Relaxed structures from a DFT study of these cases:
- an O vacancy with added NH near the interface of amorphous SiO2 on amorphous InGaZnO4
- an O vacancy near the interface of amorphous SiO2 on amorphous InGaZnO4

They can include metastable forms and reference structures, such as a clean host or a free molecule. Learned potentials proposed many of the starting structures, and made any amorphous part.

A periodic cell (Ga20HIn20NO149Si35Zn20, charge +2), relaxed in r2SCAN:
246
Lattice="11 0 0 0 11 0 0 0 26.3236" pbc="T T T"
Si 9.364 10.145 0.067
O 4.759 10.287 0.146
O 7.675 10.01 0.211
O 6.755 1.921 0.428
O 9.825 0.601 0.452
Zn 8.875 2.183 0.536
Zn 0.535 5.797 0.461
O 1.606 7.495 0.503
O 4.69 3.788 0.59
Ga 6.308 0.184 0.733
O 2.181 2.521 0.685
O 2.104 10.421 0.799
O 9.636 6.032 0.908
In 5.482 5.815 0.969
O 10.105 9.086 1.081
O 6.715 7.491 1.157
In 8.761 7.616 1.762
Ga 0.947 8.796 1.815
Zn 3.02 3.898 1.92
O 9.069 3.337 2.069
O 1.103 4.792 2.135
In 1.888 1.046 2.153
O 6.045 10.831 2.509
Zn 4.567 9.429 2.567
O 4.275 5.439 2.681
Ga 10.699 3.707 2.785
O 2.719 8.491 2.805
O 10.967 7.565 3.066
O 0.715 10.318 3.086
O 0.444 2.107 3.248
O 5.963 2.833 3.198
Zn 7.834 2.641 3.299
O 3.5 10.948 3.333
O 3.139 2.568 3.413
O 8.223 8.68 3.462
O 7.004 5.545 3.706
Zn 3.618 7.011 3.721
Zn 7.535 10.427 3.723
Ga 5.488 4.499 3.788
Zn 0.826 5.979 3.776
In 5.027 1.193 4.03
O 8.545 1.031 4.131
Ga 2.21 9.864 4.097
O 5.14 8.246 4.17
Zn 6.875 7.413 4.329
O 10.352 4.633 4.426
In 10.605 0.709 4.546
In 9.905 8.222 4.76
O 2.365 6.185 4.961
Ga 2.516 2.24 5.123
O 1.637 0.626 5.343
In 8.391 5.063 5.322
O 6.37 10.919 5.289
O 4.736 4.601 5.47
O 7.27 3.317 5.611
O 8.354 7.09 5.621
O 2.253 9.042 5.678
O 10.218 9.999 5.7
Zn 5.42 9.274 5.825
O 4.16 1.769 5.888
O 10.107 1.974 6.236
O 1.837 3.583 6.249
Zn 10.847 3.784 6.229
O 0.061 7.101 6.171
In 7.942 1.398 6.279
Ga 3.126 4.991 6.318
Ga 1.818 7.481 6.47
Ga 5.664 3.62 6.78
O 4.143 10.145 7.13
O 6.118 8.11 7.244
In 1.793 10.549 7.163
O 9.433 4.911 7.258
O 6.078 1.927 7.536
O 2.948 6.425 7.462
Zn 9.714 10.054 7.537
Ga 4.502 0.943 7.649
Ga 10.019 6.69 7.643
O 6.537 4.979 7.797
H 4.166 9.448 7.807
N 7.855 10.777 7.842
O 3.961 3.918 7.897
O 9.19 8.229 8.24
Ga 7.442 8.915 8.172
O 2.726 1.188 8.254
Zn 10.396 1.797 8.26
O 1.65 8.735 8.29
O 0.129 0.017 8.388
O 8.538 2.323 8.386
Ga 2.419 3 8.472
Zn 5.675 6.65 8.507
Ga 7.927 4.058 8.656
O 0.602 3.292 8.784
O 0.364 6.237 8.879
Ga 7.002 1.222 9.174
In 2.345 7.014 9.444
O 5.157 0.47 9.47
O 4.372 7.718 9.572
Ga 10.798 4.705 9.696
Zn 4.91 4.04 9.843
O 6.65 3.137 9.892
O 8.953 4.95 9.932
Zn 0.857 9.546 9.918
O 6.961 8.856 9.96
O 3.197 2.987 10.262
In 4.99 9.551 10.307
O 6.251 5.991 10.512
O 3.479 5.543 10.589
O 7.704 0.562 10.801
O 2.977 10.081 10.93
O 10.406 10.306 10.897
In 3.066 1.093 10.988
O 1.399 8.015 11.142
In 8.506 9.52 11.155
Ga 7.934 5.826 11.274
O 9.732 2.482 11.407
O 0.537 4.936 11.37
Ga 4.772 6.617 11.439
Zn 2.375 4.23 11.54
In 7.693 2.539 11.721
O 8.962 7.283 11.759
Ga 10.58 0.899 11.853
O 1.256 1.637 11.959
O 4.832 8.402 12.174
O 5.714 2.445 12.379
In 0.204 6.866 12.408
Zn 10.47 3.829 12.613
O 7.669 4.533 12.568
In 2.688 8.934 12.831
O 3.571 1.1 13.07
O 4.611 5.622 13.126
O 7.636 9.443 13.066
O 9.9 0.03 13.401
O 2.251 6.828 13.405
Si 5.078 1.469 13.548
O 2.458 4.135 13.478
O 5.896 0.067 13.643
O 10.224 5.492 13.668
Zn 8.567 7.819 13.705
O 10.462 8.383 13.709
Ga 5.78 9.119 13.688
O 1.368 10.218 13.805
Zn 7.883 0.185 13.945
In 6.069 4.144 13.928
Si 3.148 5.564 13.94
In 1.873 2.029 14.007
O 8.182 2.082 14.053
O 10.826 2.66 14.123
Si 10.836 9.894 14.165
O 6.619 7.622 14.456
O 4.065 9.164 14.579
O 5.116 2.49 14.78
Si 9.454 2.531 14.993
Si 9.791 5.427 15.226
O 3.449 5.612 15.522
O 8.675 6.62 15.459
O 9.1 4.011 15.559
O 6.42 5.184 15.599
Si 7.014 6.638 15.699
O 10.344 10.013 15.717
O 2.173 1.996 15.969
O 0.088 5.666 16.128
O 9.741 1.536 16.226
Si 4.046 9.655 16.151
O 5.381 10.564 16.276
O 7.888 10.778 16.413
O 2.736 10.483 16.563
Si 9.499 0.002 16.671
O 4.41 3.697 17.075
Si 3.602 5.074 17.053
O 6.663 7.325 17.105
Si 2.471 0.986 17.166
O 4.251 8.428 17.158
Si 6.51 0.158 17.251
O 6.305 1.752 17.413
Si 0.601 5.502 17.647
O 2.102 4.905 17.653
Si 5.273 7.449 17.94
O 3.783 1.391 18.047
Si 4.964 2.498 17.98
O 4.459 6.065 18.012
O 1.222 0.955 18.182
O 9.888 10.765 18.204
O 0.598 6.997 18.27
O 10.582 4.554 18.474
O 6.506 10.471 18.71
Si 10.897 0.73 19.053
O 10.051 2.087 19.289
O 5.366 3.075 19.441
O 5.762 8.036 19.374
O 2.625 8.088 19.605
Si 1.166 7.391 19.719
Si 10.341 3.596 19.757
Si 5.886 9.579 19.909
O 4.357 9.959 20.296
O 3.139 4.049 20.416
O 0.298 0.065 20.454
O 0.182 8.431 20.468
O 1.322 6.043 20.586
O 0.67 3.525 20.663
Si 4.714 3.867 20.675
O 9.116 4.155 20.682
O 5.302 5.37 20.864
Si 3.35 8.828 20.859
Si 1.784 4.588 21.087
Si 0.634 9.748 21.311
O 6.725 9.766 21.265
O 2.202 9.598 21.694
O 4.076 7.674 21.756
O 4.947 3.036 22.043
Si 5.046 6.419 22.069
Si 8.832 3.983 22.263
O 6.506 6.979 22.437
O 7.535 3.07 22.526
O 1.953 4.712 22.686
O 10.854 9.844 22.701
O 6.076 0.853 22.849
O 8.923 8.068 22.827
Si 6.764 10.392 22.775
Si 6.11 2.45 22.99
O 10.177 3.411 22.953
O 8.576 5.423 23.045
O 8.35 10.646 23.052
Si 7.889 6.906 23.22
O 4.413 5.57 23.328
Si 9.449 9.516 23.368
Si 2.969 5.045 23.882
O 6.119 9.419 23.877
O 5.796 2.881 24.529
Si 10.616 3.414 24.513
O 0.783 2.325 24.762
O 3.027 3.674 24.764
O 2.418 6.314 24.752
O 7.632 6.954 24.836
O 9.697 9.492 24.956
O 3.037 0.904 25.128
O 10.959 4.902 25.108
O 2.899 9.072 25.07
O 9.173 3.158 25.263
Si 2.284 2.356 25.389
In 8.75 5.252 25.566
In 6.237 8.452 25.638
Si 2.82 7.562 25.706
Si 3.179 10.46 25.895
Si 5.978 3.236 26.089
O 4.368 7.284 26.212
O 6.926 4.563 26.302

A periodic cell (Ga20HIn20NO149Si35Zn20, charge +3, net moment 1 μB), relaxed in r2SCAN:
246
Lattice="11 0 0 0 11 0 0 0 26.3236" pbc="T T T"
Si 9.326 10.067 0.094
O 7.637 9.948 0.175
O 4.724 10.248 0.15
O 6.745 1.868 0.418
O 9.773 0.529 0.514
O 1.557 7.443 0.524
Zn 8.857 2.133 0.557
O 4.669 3.717 0.59
Zn 0.452 5.77 0.562
Ga 6.287 0.129 0.73
O 2.162 2.475 0.748
O 2.055 10.371 0.846
In 5.409 5.774 0.906
O 9.538 6.009 0.974
O 6.594 7.485 1.164
O 10.011 9.022 1.165
In 8.592 7.57 1.832
Ga 0.945 8.724 1.863
Zn 3.037 3.844 1.956
O 9.099 3.22 2.137
In 1.9 0.982 2.211
O 1.09 4.711 2.175
O 6.08 10.786 2.513
O 4.319 5.388 2.681
Zn 4.652 9.361 2.656
Ga 10.738 3.586 2.849
O 2.768 8.433 2.823
O 0.016 7.473 3.071
O 6.023 2.82 3.188
O 0.736 10.202 3.208
Zn 7.868 2.435 3.332
O 3.522 10.918 3.337
O 0.468 1.991 3.364
O 3.159 2.528 3.468
O 8.159 8.528 3.638
Zn 3.719 6.972 3.735
Ga 5.562 4.492 3.784
Zn 0.863 5.899 3.821
Zn 7.447 10.285 3.848
O 7.027 5.61 3.878
In 5.043 1.188 4.019
Ga 2.296 9.783 4.128
O 8.573 0.855 4.198
O 5.162 8.232 4.294
O 10.403 4.517 4.482
In 10.653 0.57 4.688
In 9.957 8.15 4.727
Zn 6.856 7.382 4.832
O 2.435 6.139 4.945
Ga 2.556 2.194 5.182
In 8.433 4.905 5.295
O 6.237 10.905 5.307
O 1.723 0.559 5.461
O 4.786 4.58 5.458
O 7.269 3.18 5.628
O 2.657 9.024 5.726
O 8.607 6.913 5.828
O 10.244 9.847 5.827
O 4.255 1.853 5.941
Zn 5.115 9.32 5.994
O 0.194 7.061 6.103
In 7.914 1.276 6.296
O 10.093 1.86 6.318
O 1.882 3.55 6.311
Zn 10.892 3.635 6.28
Ga 3.186 4.972 6.304
Ga 1.946 7.475 6.423
Ga 5.667 3.534 6.754
O 6.265 7.936 6.983
O 9.438 4.7 7.25
In 2.111 10.505 7.283
O 3.086 6.427 7.437
Ga 10.02 6.499 7.454
N 8.214 10.508 7.516
O 4.302 10.162 7.592
Ga 4.54 0.993 7.678
O 6.159 1.852 7.669
Zn 10.534 9.336 7.68
O 6.561 4.902 7.759
O 4.005 3.915 7.898
Ga 7.616 8.709 7.935
O 1.469 8.624 8.115
O 2.788 1.266 8.304
Zn 10.393 1.642 8.305
Zn 5.596 6.618 8.341
O 9.281 7.987 8.318
H 8.77 10.805 8.329
Ga 2.395 3.056 8.448
O 0.33 10.956 8.449
O 8.51 2.21 8.537
Ga 7.985 4.026 8.612
O 0.417 6.064 8.706
O 0.563 3.199 8.798
In 2.258 6.988 9.371
Ga 6.814 1.52 9.488
O 4.33 7.689 9.488
O 6.931 9.168 9.614
Ga 10.788 4.647 9.678
O 5.061 0.724 9.759
Zn 4.855 4.179 9.803
In 4.819 9.636 9.79
O 8.953 4.964 9.901
O 6.621 3.318 10.034
Zn 0.944 9.738 10.073
O 3.155 3.093 10.25
O 6.256 6.149 10.421
O 3.461 5.615 10.556
O 2.835 10.137 10.735
O 10.271 10.411 10.802
In 3.097 1.157 10.885
O 7.661 0.741 10.957
O 1.361 8.047 11.062
In 8.363 9.618 11.054
Ga 7.924 5.918 11.17
O 0.532 5.023 11.33
Ga 4.749 6.787 11.298
O 9.793 2.613 11.425
Zn 2.376 4.317 11.522
O 8.924 7.387 11.671
Ga 10.54 0.96 11.807
O 1.255 1.617 11.921
In 7.785 2.716 11.88
O 4.777 8.556 12.04
In 0.146 6.951 12.354
O 5.721 2.637 12.531
O 7.642 4.727 12.563
Zn 10.613 3.906 12.653
In 2.698 8.976 12.749
O 3.593 1.13 12.991
O 4.534 5.771 13.05
O 7.574 9.501 12.976
O 9.895 0.093 13.367
O 2.422 4.196 13.446
O 2.175 6.907 13.386
Si 5.058 1.5 13.533
Zn 8.521 7.884 13.626
Ga 5.742 9.174 13.587
O 5.909 0.159 13.705
O 10.233 5.562 13.654
O 10.414 8.449 13.663
O 1.357 10.252 13.727
In 5.999 4.436 13.847
Zn 7.9 0.225 13.897
In 1.843 1.993 13.944
Si 3.085 5.645 13.896
O 8.197 2.142 14.026
O 10.838 2.71 14.147
Si 10.824 9.947 14.122
O 6.597 7.684 14.4
O 4.055 9.216 14.522
O 5.075 2.654 14.699
Si 9.447 2.596 14.996
Si 9.779 5.502 15.212
O 8.662 6.699 15.42
O 9.084 4.081 15.528
O 3.453 5.637 15.467
O 6.405 5.274 15.596
Si 7.007 6.736 15.673
O 10.35 10.084 15.674
O 2.297 1.986 15.873
O 0.062 5.711 16.139
Si 4.026 9.655 16.114
O 9.694 1.585 16.219
O 5.359 10.557 16.28
O 7.875 10.788 16.405
O 2.718 10.483 16.541
Si 9.483 0.038 16.651
O 4.416 3.692 16.997
Si 3.604 5.082 16.997
Si 2.474 0.998 17.121
O 6.646 7.42 17.073
O 4.197 8.405 17.098
Si 6.494 0.156 17.247
O 6.275 1.755 17.367
O 2.106 4.899 17.594
Si 0.603 5.503 17.645
Si 5.244 7.471 17.907
O 3.76 1.412 18.034
Si 4.949 2.512 17.957
O 4.476 6.056 17.959
O 1.182 1.026 18.081
O 9.889 10.78 18.174
O 0.623 6.984 18.293
O 10.597 4.543 18.478
O 6.476 10.495 18.718
Si 10.905 0.742 19.016
O 10.04 2.08 19.295
O 5.714 8.056 19.346
O 5.353 3.116 19.401
O 2.632 8.079 19.642
Si 1.174 7.375 19.749
Si 10.336 3.59 19.763
Si 5.867 9.585 19.914
O 4.347 9.964 20.342
O 0.362 0.047 20.385
O 3.122 4.024 20.408
O 0.177 8.414 20.484
O 1.325 6.026 20.617
O 0.658 3.504 20.675
Si 4.7 3.871 20.664
O 9.12 4.152 20.705
O 5.26 5.38 20.872
Si 3.342 8.828 20.901
Si 1.776 4.56 21.098
Si 0.622 9.749 21.3
O 6.733 9.748 21.261
O 2.179 9.586 21.729
O 4.068 7.677 21.802
O 4.959 3.026 22.017
Si 5.022 6.408 22.098
Si 8.828 3.969 22.284
O 7.539 3.043 22.539
O 6.495 6.948 22.455
O 1.945 4.646 22.699
O 10.791 9.889 22.659
O 6.056 0.832 22.831
Si 6.725 10.361 22.781
O 8.92 8.042 22.87
Si 6.104 2.426 22.978
O 10.167 3.401 22.994
O 8.56 5.399 23.086
O 8.295 10.601 23.142
Si 7.872 6.887 23.246
O 4.386 5.549 23.354
Si 9.438 9.5 23.397
Si 2.94 5.015 23.899
O 6.027 9.39 23.852
O 5.78 2.85 24.521
Si 10.593 3.396 24.555
O 2.345 6.291 24.73
O 0.754 2.313 24.829
O 2.99 3.66 24.815
O 7.592 6.94 24.861
O 9.751 9.47 24.982
O 2.827 9.047 25.098
O 2.992 0.874 25.18
O 10.902 4.89 25.172
O 9.154 3.129 25.312
Si 2.261 2.333 25.445
In 8.71 5.242 25.586
In 6.152 8.431 25.615
Si 2.748 7.524 25.698
Si 3.132 10.422 25.933
Si 5.963 3.182 26.085
O 4.305 7.233 26.169
O 6.897 4.522 26.314

A periodic cell (Ga20HIn20NO149Si35Zn20, charge +3, net moment 1 μB), relaxed in r2SCAN:
246
Lattice="11 0 0 0 11 0 0 0 26.3236" pbc="T T T"
Si 9.386 10.132 0.056
O 4.771 10.265 0.131
O 7.696 9.985 0.196
O 6.769 1.897 0.417
Zn 0.527 5.791 0.435
O 9.844 0.581 0.479
Zn 8.886 2.155 0.482
O 1.613 7.478 0.5
O 4.7 3.752 0.581
Ga 6.323 0.155 0.725
O 2.181 2.491 0.68
O 2.122 10.393 0.8
In 5.475 5.789 0.927
O 9.627 6.034 0.89
O 6.669 7.491 1.143
O 10.114 9.065 1.073
In 8.71 7.623 1.695
Ga 0.959 8.782 1.799
Zn 3.038 3.861 1.898
O 9.096 3.315 2.016
O 1.107 4.752 2.092
In 1.908 1.018 2.15
O 6.062 10.814 2.505
Zn 4.597 9.416 2.587
O 4.295 5.408 2.66
Ga 10.714 3.664 2.755
O 2.747 8.472 2.812
O 0.014 7.551 3.053
O 0.735 10.299 3.085
Zn 7.843 2.603 3.207
O 5.98 2.811 3.213
O 0.473 2.086 3.267
O 3.154 2.551 3.416
O 8.208 8.651 3.431
O 3.512 10.93 3.359
O 7.017 5.525 3.697
Zn 0.833 5.934 3.691
Zn 3.664 6.982 3.67
Zn 7.561 10.416 3.727
Ga 5.502 4.481 3.779
In 5.043 1.173 4.045
O 8.551 1.047 4.123
Ga 2.224 9.833 4.097
O 5.149 8.231 4.204
Zn 6.882 7.389 4.331
O 10.369 4.588 4.407
In 10.606 0.682 4.529
In 9.895 8.188 4.7
O 2.386 6.109 4.889
Ga 2.512 2.218 5.116
In 8.413 5.034 5.286
O 6.391 10.931 5.293
O 1.624 0.609 5.371
O 4.756 4.59 5.47
O 8.371 7.059 5.622
O 10.114 9.984 5.624
O 7.279 3.314 5.655
O 2.216 9.026 5.697
Zn 5.471 9.277 5.846
O 4.15 1.753 5.904
O 0.054 7.1 6.135
Zn 10.846 3.753 6.216
In 7.92 1.376 6.271
O 10.104 1.926 6.276
O 1.838 3.559 6.265
Ga 3.151 4.953 6.331
Ga 1.836 7.365 6.255
Ga 5.688 3.614 6.777
O 4.147 10.139 7.137
O 9.441 4.884 7.244
In 1.827 10.543 7.178
O 6.157 8.129 7.282
O 2.93 6.455 7.405
Zn 9.729 9.993 7.469
O 6.075 1.929 7.563
Ga 10.014 6.67 7.6
Ga 4.502 0.945 7.658
H 4.195 9.445 7.816
O 3.943 3.931 7.895
O 6.507 4.955 7.856
N 7.845 10.777 7.881
O 9.222 8.216 8.248
Ga 7.477 8.898 8.243
O 2.722 1.185 8.296
Zn 10.369 1.79 8.283
O 0.103 0 8.388
O 8.524 2.315 8.438
O 1.651 8.847 8.422
Ga 2.401 3.007 8.465
Zn 5.678 6.665 8.506
Ga 7.916 4.049 8.685
O 0.585 3.276 8.803
O 0.374 6.235 8.835
Ga 6.978 1.234 9.228
In 2.329 7.053 9.395
O 5.142 0.478 9.484
O 4.367 7.74 9.569
Ga 10.79 4.722 9.676
Zn 4.902 4.078 9.807
O 8.944 4.99 9.917
Zn 0.674 9.549 9.872
O 6.623 3.124 9.963
O 6.971 8.868 10.02
O 3.195 3.011 10.26
In 4.997 9.565 10.336
O 6.231 5.993 10.511
O 3.435 5.584 10.563
O 7.638 0.598 10.892
In 3.022 1.098 10.928
O 10.341 10.353 10.892
O 3.045 10.097 11.019
O 1.325 8.085 11.095
Ga 7.928 5.876 11.251
In 8.442 9.593 11.268
O 9.727 2.527 11.397
O 0.516 4.979 11.355
Ga 4.742 6.651 11.4
Zn 2.353 4.258 11.516
In 7.702 2.555 11.782
O 8.941 7.327 11.775
Ga 10.552 0.944 11.864
O 1.237 1.648 11.93
O 4.844 8.396 12.191
In 0.174 6.906 12.384
O 5.696 2.586 12.538
Zn 10.451 3.882 12.605
O 7.699 4.584 12.559
In 2.683 8.981 12.848
O 3.542 1.165 13.041
O 4.576 5.649 13.096
O 7.616 9.449 13.186
O 9.872 0.044 13.386
O 2.233 6.869 13.367
Si 5.028 1.455 13.548
O 2.418 4.167 13.458
O 5.859 0.091 13.634
O 10.222 5.532 13.671
Zn 8.573 7.812 13.742
O 10.467 8.413 13.706
Ga 5.771 9.083 13.719
O 1.354 10.276 13.808
In 6.092 4.325 13.892
Si 3.113 5.591 13.916
In 1.821 2.042 13.977
Zn 7.845 0.191 14.075
O 8.161 2.1 14.053
O 10.797 2.678 14.1
Si 10.824 9.926 14.158
O 6.578 7.562 14.473
O 4.053 9.173 14.592
O 5.132 2.571 14.743
Si 9.433 2.558 14.987
Si 9.803 5.452 15.233
O 3.45 5.621 15.493
O 8.681 6.641 15.482
O 9.101 4.039 15.551
O 6.446 5.165 15.655
Si 7.021 6.636 15.739
O 10.331 10.041 15.708
O 2.308 1.979 15.899
O 0.108 5.678 16.122
O 9.726 1.56 16.213
Si 4.036 9.65 16.17
O 5.369 10.572 16.268
O 7.875 10.803 16.388
O 2.728 10.47 16.598
Si 9.493 0.027 16.669
O 4.42 3.68 17.016
Si 3.607 5.066 17.023
Si 2.478 0.998 17.148
O 6.674 7.329 17.137
O 4.261 8.419 17.163
Si 6.498 0.156 17.255
O 6.283 1.75 17.399
O 2.113 4.878 17.623
Si 0.62 5.503 17.642
Si 4.953 2.507 17.982
O 4.467 6.045 17.989
Si 5.272 7.439 17.959
O 1.175 1.028 18.089
O 3.766 1.407 18.064
O 9.872 10.79 18.2
O 0.648 6.997 18.26
O 10.588 4.566 18.462
O 6.505 10.455 18.701
Si 10.898 0.762 19.026
O 10.036 2.104 19.287
O 5.366 3.118 19.419
O 5.751 8.026 19.391
O 2.655 8.081 19.623
Si 10.338 3.614 19.749
Si 1.188 7.396 19.72
Si 5.893 9.572 19.918
O 4.371 9.964 20.315
O 0.363 0.084 20.397
O 3.138 4.064 20.397
O 0.197 8.45 20.438
O 0.672 3.53 20.645
O 1.317 6.05 20.596
Si 4.711 3.89 20.668
O 9.117 4.184 20.674
O 5.293 5.393 20.865
Si 3.362 8.834 20.88
Si 1.784 4.59 21.08
Si 0.645 9.77 21.28
O 6.753 9.759 21.258
O 2.204 9.605 21.699
O 4.083 7.689 21.79
O 4.949 3.046 22.025
Si 5.048 6.426 22.086
Si 8.834 3.992 22.253
O 7.536 3.081 22.51
O 6.513 6.977 22.452
O 10.831 9.889 22.646
O 1.959 4.687 22.68
O 6.074 0.856 22.806
O 8.932 8.076 22.833
Si 6.76 10.393 22.768
O 10.184 3.41 22.927
Si 6.113 2.449 22.966
O 8.586 5.425 23.056
O 8.336 10.65 23.082
Si 7.9 6.913 23.227
O 4.413 5.564 23.337
Si 9.456 9.531 23.358
Si 2.967 5.029 23.878
O 6.09 9.429 23.861
O 5.801 2.857 24.513
Si 10.621 3.399 24.487
O 0.785 2.31 24.749
O 2.395 6.296 24.738
O 3.026 3.661 24.768
O 7.642 6.962 24.844
O 9.75 9.511 24.94
O 3.038 0.884 25.123
O 10.953 4.885 25.096
O 2.897 9.056 25.058
O 9.172 3.139 25.225
Si 2.285 2.336 25.38
In 8.752 5.234 25.545
In 6.208 8.445 25.611
Si 2.812 7.543 25.686
Si 3.188 10.44 25.885
Si 5.987 3.207 26.071
O 4.361 7.254 26.177
O 6.93 4.541 26.284

A periodic cell (Ga20HIn20NO149Si35Zn20, charge +4), relaxed in r2SCAN:
246
Lattice="11 0 0 0 11 0 0 0 26.3236" pbc="T T T"
Si 9.32 10.086 0.103
O 4.739 10.249 0.141
O 7.635 9.955 0.174
O 6.745 1.879 0.425
O 1.572 7.458 0.516
O 9.752 0.546 0.55
Zn 8.841 2.156 0.62
O 4.673 3.733 0.59
Zn 0.46 5.788 0.569
Ga 6.293 0.142 0.732
O 2.185 2.483 0.738
O 2.071 10.373 0.824
In 5.416 5.785 0.896
O 9.542 6.013 0.98
O 6.594 7.498 1.177
O 10.014 9.031 1.159
In 8.595 7.582 1.831
Ga 0.97 8.748 1.844
Zn 3.045 3.854 1.951
In 1.913 0.991 2.19
O 9.076 3.217 2.211
O 1.093 4.719 2.176
O 6.093 10.786 2.515
Zn 4.654 9.37 2.635
O 4.334 5.402 2.678
O 2.796 8.454 2.824
Ga 10.734 3.61 2.865
O 0.059 7.486 3.057
O 6.039 2.836 3.197
O 0.77 10.234 3.159
O 0.481 2.012 3.345
O 3.542 10.926 3.322
O 3.173 2.534 3.456
Zn 7.883 2.465 3.478
O 8.194 8.541 3.648
Zn 3.728 6.984 3.727
Ga 5.574 4.511 3.783
Zn 0.886 5.905 3.826
O 7.04 5.627 3.92
Zn 7.442 10.279 3.861
In 5.058 1.195 4.006
Ga 2.297 9.815 4.135
O 8.581 0.825 4.267
O 5.192 8.23 4.287
O 10.409 4.538 4.498
In 10.684 0.594 4.659
In 10.005 8.144 4.719
O 2.457 6.155 4.94
Zn 6.88 7.404 4.857
Ga 2.587 2.211 5.177
In 8.442 4.931 5.35
O 6.215 10.865 5.309
O 1.775 0.562 5.424
O 4.801 4.58 5.457
O 7.321 3.15 5.615
O 2.696 9.016 5.717
O 10.552 9.813 5.748
O 8.609 6.965 5.827
O 4.293 1.873 5.93
Zn 5.059 9.297 5.987
O 0.207 7.01 6.095
O 10.155 1.874 6.321
O 1.909 3.559 6.305
Zn 10.916 3.675 6.295
Ga 3.202 4.987 6.297
In 7.965 1.255 6.372
Ga 1.934 7.495 6.437
Ga 5.674 3.514 6.742
O 6.259 7.931 6.963
O 9.47 4.761 7.275
In 2.061 10.492 7.257
O 3.059 6.424 7.438
Ga 10.055 6.577 7.498
Zn 10.182 9.672 7.627
O 4.301 10.142 7.585
N 8.309 10.513 7.584
Ga 4.538 0.97 7.656
O 6.164 1.835 7.665
O 6.599 4.909 7.702
O 4.032 3.92 7.904
Ga 7.565 8.77 7.941
O 1.491 8.649 8.158
O 2.782 1.258 8.254
Zn 10.399 1.684 8.319
O 9.27 8.056 8.31
Ga 2.418 3.052 8.438
Zn 5.637 6.596 8.355
O 8.533 2.245 8.501
H 8.347 10.917 8.526
O 0.321 10.998 8.463
Ga 7.993 4.048 8.61
O 0.583 3.235 8.78
O 0.408 6.117 8.762
In 2.281 6.986 9.376
Ga 6.767 1.521 9.486
O 4.353 7.646 9.483
O 5.043 0.701 9.744
Ga 10.787 4.663 9.673
O 6.892 9.077 9.652
Zn 4.858 4.165 9.825
In 4.799 9.606 9.797
O 8.954 4.946 9.93
O 6.642 3.322 9.991
Zn 0.928 9.655 9.982
O 3.161 3.069 10.243
O 6.241 6.084 10.433
O 3.447 5.6 10.57
O 2.821 10.114 10.714
O 10.307 10.343 10.821
O 7.701 0.701 10.873
In 3.111 1.132 10.899
In 8.387 9.544 11.022
O 1.355 8.028 11.07
Ga 7.903 5.867 11.211
O 0.521 4.986 11.341
Ga 4.752 6.746 11.331
O 9.794 2.551 11.427
Zn 2.364 4.286 11.512
O 8.905 7.349 11.686
Ga 10.572 0.905 11.812
O 1.265 1.614 11.926
In 7.779 2.681 11.865
O 4.761 8.53 12.033
O 5.741 2.529 12.413
In 0.148 6.921 12.366
Zn 10.601 3.862 12.644
O 7.613 4.672 12.593
In 2.684 8.968 12.73
O 3.597 1.078 12.991
O 7.58 9.483 12.953
O 4.539 5.726 13.06
O 9.876 0.054 13.362
O 2.416 4.18 13.441
O 2.176 6.889 13.373
Si 5.07 1.506 13.524
O 10.233 5.517 13.649
Zn 8.502 7.867 13.633
Ga 5.721 9.178 13.569
O 5.92 0.133 13.68
O 10.392 8.412 13.674
O 1.334 10.218 13.719
Zn 7.892 0.207 13.862
In 1.899 2.023 13.943
In 5.936 4.269 13.866
Si 3.086 5.63 13.894
O 8.2 2.108 14.031
O 10.841 2.677 14.135
Si 10.808 9.912 14.129
O 6.584 7.679 14.365
O 4.045 9.216 14.513
O 4.995 2.574 14.727
Si 9.454 2.566 14.996
Si 9.76 5.473 15.203
O 8.628 6.663 15.381
O 9.079 4.048 15.527
O 6.365 5.25 15.548
O 3.42 5.636 15.471
Si 6.97 6.704 15.632
O 10.338 10.056 15.68
O 2.185 2.026 15.916
O 0.024 5.717 16.145
Si 4.023 9.681 16.098
O 9.717 1.564 16.221
O 5.358 10.577 16.266
O 7.873 10.791 16.403
O 2.714 10.523 16.502
Si 9.481 0.021 16.655
O 4.419 3.738 17.039
Si 3.57 5.1 17.006
O 6.607 7.396 17.029
Si 2.458 1.011 17.131
O 4.184 8.445 17.102
Si 6.493 0.174 17.235
O 6.284 1.773 17.369
O 2.072 4.899 17.596
Si 0.573 5.511 17.649
Si 5.225 7.489 17.891
O 3.76 1.438 18.005
Si 4.961 2.532 17.953
O 4.422 6.095 17.964
O 1.194 1.007 18.126
O 9.888 10.774 18.181
O 0.608 6.993 18.292
O 10.57 4.554 18.488
O 6.474 10.51 18.706
Si 10.886 0.742 19.033
O 10.032 2.088 19.293
O 5.726 8.066 19.322
O 5.356 3.104 19.414
O 2.627 8.083 19.637
Si 1.168 7.38 19.746
Si 10.325 3.597 19.773
Si 5.868 9.594 19.894
O 4.348 9.968 20.324
O 0.34 0.058 20.408
O 3.122 4.032 20.403
O 0.178 8.422 20.486
O 1.322 6.03 20.613
O 0.653 3.508 20.676
Si 4.699 3.875 20.665
O 9.116 4.153 20.724
O 5.266 5.384 20.866
Si 3.345 8.832 20.89
Si 1.775 4.565 21.094
O 6.732 9.753 21.246
Si 0.626 9.752 21.307
O 2.187 9.598 21.721
O 4.079 7.688 21.79
O 4.95 3.036 22.025
Si 5.028 6.414 22.09
Si 8.824 3.972 22.302
O 6.501 6.954 22.455
O 7.532 3.054 22.556
O 1.945 4.652 22.695
O 10.806 9.886 22.672
O 6.055 0.838 22.82
Si 6.733 10.374 22.76
O 8.924 8.049 22.884
Si 6.096 2.433 22.982
O 10.156 3.396 23.02
O 8.562 5.405 23.11
O 8.305 10.612 23.114
O 4.389 5.559 23.346
Si 7.872 6.896 23.255
Si 9.442 9.509 23.398
O 6.053 9.398 23.842
Si 2.946 5.02 23.89
O 5.771 2.843 24.527
Si 10.601 3.393 24.574
O 2.349 6.292 24.729
O 0.769 2.315 24.831
O 3.004 3.665 24.806
O 7.589 6.954 24.87
O 9.745 9.512 24.984
O 2.846 9.051 25.077
O 3.014 0.88 25.168
O 10.908 4.896 25.178
Si 2.28 2.338 25.435
O 9.18 3.132 25.366
In 8.715 5.251 25.584
In 6.155 8.443 25.619
Si 2.76 7.531 25.685
Si 3.148 10.427 25.914
Si 5.965 3.189 26.085
O 4.316 7.242 26.157
O 6.902 4.528 26.306
